Relaxed point defects in LiTa3O8 (P21/c)

Each is one defect in a periodic cell, named by the atoms that it adds and removes. Nearby atoms may have rearranged, and its site needn't be the most stable one. Unless it was free, the lattice is the bulk crystal's, which may come from another functional.

V in place of one Ta atom (Li16O128Ta47V), loosely relaxed in r2SCAN:
192
Lattice="7.4633 -10.0887 0.0059 7.4633 10.0887 0.0059 2.9227 0 14.5844" pbc="T T T"
O 9.903 -5.586 0.602
O 2.466 -0.524 0.574
O 9.936 -0.52 0.586
O 9.916 4.52 0.587
O 6.163 -2.228 0.717
O 6.125 2.862 0.715
O 6.147 7.915 0.703
O 6.181 -7.152 0.789
Li 1.404 1.221 1.141
Ta 5.215 1.234 1.141
Ta 5.245 6.289 1.133
Ta 5.205 -3.84 1.168
Li 8.899 -3.814 1.171
Li 8.879 1.232 1.156
Ta 12.745 1.302 1.185
Li 8.876 6.279 1.159
O 7.013 0.326 1.425
O 14.514 0.341 1.447
O 7.026 5.372 1.438
O 7.033 -4.813 1.522
O 3.556 -2.915 1.46
O 11.04 -2.904 1.487
O 3.536 2.14 1.485
O 11.037 2.145 1.496
O 8.413 -6.987 2.315
O 4.648 -5.429 2.277
O 8.528 -2.012 2.257
O 4.696 -0.432 2.252
O 12.179 -0.4 2.275
O 8.509 3.017 2.262
O 4.693 4.623 2.27
O 8.514 8.073 2.262
V 6.857 -6.32 2.373
Ta 10.437 -6.321 2.441
Ta 2.952 -1.306 2.432
Ta 6.814 -1.313 2.361
Ta 10.442 -1.293 2.438
Ta 14.27 -1.291 2.383
Ta 6.806 3.734 2.379
Ta 10.426 3.737 2.448
O 5.858 -2.982 3.127
O 13.315 -2.957 3.149
O 5.838 2.081 3.145
O 13.348 2.121 3.146
O 9.603 -4.681 3.173
O 2.123 0.35 3.168
O 9.587 0.347 3.181
O 9.559 5.39 3.193
O 6.798 -5.531 4.078
O 3.068 -2.18 4.11
O 10.539 -2.172 4.12
O 6.807 -0.448 4.144
O 3.041 2.867 4.103
O 10.521 2.866 4.137
O 14.279 -0.434 4.16
O 6.808 4.601 4.155
Ta 5.859 -3.867 4.89
Ta 9.708 -3.825 4.87
Ta 2.241 1.2 4.867
Ta 5.86 1.211 4.922
Ta 9.701 1.206 4.873
Ta 13.323 1.242 4.892
Ta 5.859 6.267 4.925
Ta 9.69 6.255 4.87
O 7.967 -8.007 5.047
O 11.613 -4.542 5.042
O 7.962 -2.957 5.027
O 4.145 0.5 5.031
O 11.609 0.514 5.033
O 7.953 2.093 5.047
O 11.599 5.544 5.039
O 7.953 7.147 5.048
O 9.096 -5.437 5.798
O 5.635 -2.224 5.834
O 1.633 -0.396 5.814
O 9.084 -0.401 5.816
O 9.087 4.654 5.83
O 13.09 -2.19 5.872
O 5.627 2.844 5.863
O 13.1 2.858 5.868
Li 11.24 -6.331 6.147
Li 3.787 -1.299 6.139
Li 11.241 -1.279 6.148
Ta 7.437 -6.36 6.151
Ta 7.412 -1.309 6.155
Ta 14.876 -1.278 6.179
Ta 7.418 3.749 6.169
Li 11.239 3.753 6.152
O 6.528 -4.725 6.552
O 6.508 0.321 6.588
O 13.98 0.35 6.585
O 6.513 5.381 6.593
O 10.197 -8.089 6.721
O 10.191 -3.046 6.724
O 10.189 1.993 6.729
O 10.192 7.041 6.726
O 7.669 -7.037 7.867
O 7.656 -1.997 7.867
O 7.658 3.051 7.876
O 7.658 8.109 7.879
O 11.336 -5.377 8.006
O 3.872 -0.334 7.996
O 11.336 -0.335 8.009
O 11.336 4.71 8.006
Li 6.612 -3.762 8.426
Ta 10.429 -3.747 8.432
Ta 2.969 1.298 8.421
Li 6.613 1.288 8.442
Ta 10.427 1.295 8.434
Li 14.076 1.296 8.449
Li 6.615 6.342 8.446
Ta 10.428 6.341 8.429
O 4.759 -2.848 8.724
O 12.222 -2.848 8.737
O 4.761 2.197 8.73
O 12.22 2.197 8.737
O 8.76 -4.65 8.777
O 8.759 0.391 8.78
O 16.224 0.401 8.785
O 8.758 5.44 8.778
O 6.248 -5.545 9.547
O 9.898 -7.137 9.554
O 9.893 -2.095 9.556
O 6.244 -0.502 9.551
O 13.709 -0.494 9.564
O 9.893 2.951 9.558
O 6.245 4.548 9.555
O 9.894 7.997 9.556
Ta 8.153 -6.254 9.733
Ta 11.998 -6.256 9.674
Ta 4.533 -1.215 9.665
Ta 8.149 -1.212 9.726
Ta 11.999 -1.212 9.676
Ta 15.617 -1.199 9.74
Ta 8.152 3.839 9.729
Ta 11.998 3.832 9.675
O 11.041 -4.6 10.448
O 3.575 0.445 10.433
O 11.042 0.442 10.448
O 11.04 5.49 10.443
O 7.323 -2.866 10.482
O 14.784 -2.857 10.484
O 7.32 2.183 10.478
O 14.791 2.188 10.498
O 8.265 -5.382 11.415
O 4.542 -2.078 11.443
O 8.259 -0.342 11.413
O 15.726 -0.331 11.428
O 8.26 4.707 11.415
O 12.009 -2.079 11.454
O 4.546 2.971 11.451
O 12.005 2.966 11.453
Ta 7.434 -3.732 12.17
Ta 11.051 -3.731 12.225
Ta 3.585 1.309 12.21
Ta 7.431 1.312 12.161
Ta 11.048 1.31 12.225
Ta 14.901 1.325 12.194
Ta 7.43 6.363 12.163
Ta 11.045 6.355 12.221
O 9.347 -8.049 12.337
O 13.152 -4.617 12.347
O 9.34 -3.021 12.341
O 5.687 0.429 12.331
O 9.335 2.021 12.339
O 13.152 5.476 12.344
O 9.334 7.072 12.34
O 13.159 0.433 12.355
O 6.825 -2.128 13.114
O 14.291 -2.121 13.122
O 6.819 2.918 13.114
O 14.287 2.934 13.125
O 10.825 -5.366 13.17
O 3.361 -0.324 13.15
O 10.826 -0.327 13.162
O 10.817 4.722 13.158
Li 8.966 3.815 13.443
Li 8.984 -6.266 13.471
Ta 12.612 -6.275 13.464
Ta 5.154 -1.227 13.455
Li 8.97 -1.235 13.457
Ta 12.618 -1.225 13.468
Li 16.427 -1.205 13.455
Ta 12.611 3.824 13.469
O 11.706 -7.902 13.891
O 11.717 -2.858 13.895
O 11.707 2.19 13.891
O 11.708 7.234 13.888
O 7.932 -4.519 14.03
O 7.912 0.531 14.02
O 7.916 5.573 14.02
O 15.42 0.593 14.05
